Relaxed structures: I41/amd Sn(100) on I4/mmm Ca4Sb2O(001)

6 cells of Sn(100) on 5 of Ca4Sb2O(001), with [01-1] along [1-10]; the film is strained by +1.6% and −3.4% in the plane and +1.3% along its normal. The learned potential PET-MAD placed the film on the substrate, for up to three pairs of terminations. DFT then relaxed up to 6 Å on each side of the interface, with the rest of the substrate held and the rest of the film rigid, and the same atoms of each slab alone.

The interface (Ca60O15Sb30Sn48), relaxed in r2SCAN+rVV10:
153
Lattice="4.679 4.679 0 -14.0369 9.358 0 0 0 48" pbc="T T F"
Ca 0 0 7.438
Ca -4.679 4.679 7.438
Ca 0 4.679 7.438
Ca -9.358 9.358 7.438
Ca -4.679 9.357 7.438
Sb -2.343 2.341 7.674
Sb 2.336 2.341 7.674
Sb -7.022 7.02 7.674
Sb -2.343 7.02 7.674
Sb -7.022 11.699 7.674
O -4.679 4.677 9.907
O 0 4.677 9.907
O 4.679 4.677 9.907
O -9.358 9.356 9.907
O -4.679 9.356 9.907
Ca 0.001 2.338 9.964
Ca -2.341 4.676 9.963
Ca 2.338 4.676 9.963
Ca -9.356 7.017 9.964
Ca -4.678 7.017 9.964
Ca 0.001 7.017 9.964
Ca -11.699 9.355 9.963
Ca -7.02 9.355 9.963
Ca -2.341 9.355 9.963
Ca -9.357 11.696 9.964
Sb -2.34 2.34 12.231
Sb 2.339 2.339 12.231
Sb -7.018 7.019 12.231
Sb -2.34 7.019 12.231
Sb -7.019 11.697 12.231
Ca 0 0 12.653
Ca -4.679 4.679 12.653
Ca 0 4.679 12.653
Ca -9.358 9.358 12.653
Ca -4.679 9.358 12.653
Ca -2.34 2.34 15.407
Ca 2.339 2.339 15.407
Ca -7.018 7.019 15.407
Ca -2.34 7.019 15.407
Ca -7.019 11.697 15.407
Sb 0 0 15.829
Sb -4.679 4.679 15.829
Sb 0 4.679 15.829
Sb -9.358 9.358 15.829
Sb -4.679 9.358 15.829
O -2.34 2.34 18.093
Ca 0 2.34 18.093
O 2.339 2.339 18.093
Ca -7.018 4.679 18.093
Ca -2.34 4.679 18.093
Ca 2.339 4.679 18.093
Ca -9.358 7.019 18.093
O -7.018 7.019 18.093
Ca -4.679 7.019 18.093
O -2.34 7.019 18.093
Ca 0 7.019 18.093
Ca -11.697 9.358 18.093
Ca -7.019 9.358 18.093
Ca -9.358 11.697 18.093
O -7.019 11.697 18.093
Sb 0 0 20.357
Sb -4.679 4.679 20.357
Sb 0 4.679 20.357
Sb -9.358 9.358 20.357
Sb -4.679 9.358 20.357
Ca -2.34 2.34 20.779
Ca 2.339 2.339 20.779
Ca -7.018 7.019 20.779
Ca -2.34 7.019 20.779
Ca -7.019 11.697 20.779
Ca 0 0 23.533
Ca -4.679 4.679 23.533
Ca 0 4.679 23.533
Ca -9.358 9.358 23.533
Ca -4.679 9.358 23.533
Sb -2.34 2.34 23.955
Sb 2.34 2.339 23.955
Sb -7.018 7.019 23.955
Sb -2.34 7.019 23.955
Sb -7.019 11.697 23.955
O -0.006 4.681 26.122
O 0.004 0.005 26.151
Ca -0.009 2.351 26.19
O -4.679 4.675 26.163
Ca -2.337 4.677 26.186
Ca 2.332 4.685 26.186
Ca -9.357 7.009 26.192
Ca -4.672 7.011 26.188
Ca 0.003 7.011 26.189
Ca -2.33 9.348 26.2
Ca -11.716 9.371 26.191
O -9.368 9.351 26.221
Ca -7.015 9.353 26.18
O -4.677 9.363 26.181
Ca -9.371 11.712 26.182
Sb -2.337 2.327 28.425
Sb 2.349 2.353 28.439
Sb -7.016 7.029 28.437
Sb -2.358 7.025 28.448
Sb -7.039 11.681 28.445
Ca -4.688 9.316 28.85
Ca -9.367 9.379 28.754
Ca -4.622 4.65 28.898
Ca 4.623 4.712 28.893
Ca -0.016 4.7 28.954
Sn -6.61 7.836 31.502
Sn -7.344 11.046 31.477
Sn 2.654 5.833 31.647
Sn -3.473 7.341 31.607
Sn -10.657 12.049 31.567
Sn 0.358 3.109 31.823
Sn -2.703 4.257 31.765
Sn -0.372 6.426 31.794
Sn -12.739 9.453 31.831
Sn -4.277 10.574 31.82
Sn -5.912 4.774 31.859
Sn -9.732 8.96 31.887
Sn 0.346 3.551 34.714
Sn -2.71 3.965 34.707
Sn -5.864 5.126 34.728
Sn 2.75 5.487 34.687
Sn -0.396 6.667 34.715
Sn -3.494 7.089 34.702
Sn -6.642 8.21 34.684
Sn -9.705 8.644 34.738
Sn -12.896 9.776 34.709
Sn -4.274 10.181 34.695
Sn -7.43 11.311 34.734
Sn -10.488 11.778 34.696
Sn 0.428 3.152 37.702
Sn -2.75 4.334 37.701
Sn -5.811 4.712 37.702
Sn 2.709 5.893 37.701
Sn -0.352 6.271 37.702
Sn -3.53 7.453 37.701
Sn -6.59 7.831 37.702
Sn -9.768 9.013 37.701
Sn -12.829 9.391 37.702
Sn -4.31 10.572 37.701
Sn -7.37 10.95 37.702
Sn -10.548 12.132 37.701
Sn 0.38 3.51 40.67
Sn -2.694 3.981 40.669
Sn -5.858 5.069 40.67
Sn 2.765 5.541 40.669
Sn -0.399 6.629 40.67
Sn -3.474 7.101 40.669
Sn -6.638 8.189 40.67
Sn -9.713 8.66 40.669
Sn -12.877 9.748 40.67
Sn -4.254 10.22 40.669
Sn -7.418 11.308 40.67
Sn -10.493 11.78 40.669

The strained slab of I41/amd Sn(100) alone (Sn48), relaxed in r2SCAN+rVV10:
48
Lattice="4.679 4.679 0 -14.0369 9.358 0 0 0 22.4" pbc="T T F"
Sn 0.404 3.225 6.742
Sn -2.738 4.279 6.735
Sn -5.835 4.785 6.742
Sn 2.723 5.838 6.739
Sn -0.374 6.344 6.737
Sn -3.518 7.398 6.74
Sn -6.614 7.904 6.738
Sn -9.753 8.958 6.74
Sn -12.852 9.463 6.737
Sn -4.297 10.518 6.735
Sn -7.392 11.024 6.742
Sn -10.537 12.077 6.734
Sn 0.379 3.51 9.682
Sn -2.722 3.995 9.677
Sn -5.859 5.071 9.681
Sn 2.743 5.552 9.68
Sn -0.393 6.627 9.679
Sn -3.495 7.112 9.68
Sn -6.631 8.187 9.68
Sn -9.734 8.67 9.68
Sn -12.869 9.747 9.679
Sn -4.282 10.234 9.677
Sn -7.419 11.309 9.682
Sn -10.52 11.794 9.677
Sn 0.42 3.16 12.681
Sn -2.758 4.342 12.68
Sn -5.819 4.72 12.681
Sn 2.701 5.902 12.68
Sn -0.36 6.28 12.681
Sn -3.538 7.461 12.68
Sn -6.599 7.839 12.681
Sn -9.777 9.021 12.68
Sn -12.837 9.399 12.681
Sn -4.318 10.581 12.68
Sn -7.378 10.959 12.681
Sn -10.556 12.14 12.68
Sn 0.372 3.518 15.649
Sn -2.702 3.99 15.648
Sn -5.866 5.078 15.649
Sn 2.756 5.549 15.648
Sn -0.408 6.637 15.649
Sn -3.482 7.109 15.648
Sn -6.646 8.197 15.649
Sn -9.721 8.669 15.648
Sn -12.885 9.757 15.649
Sn -4.262 10.228 15.648
Sn -7.426 11.316 15.649
Sn -10.501 11.788 15.648
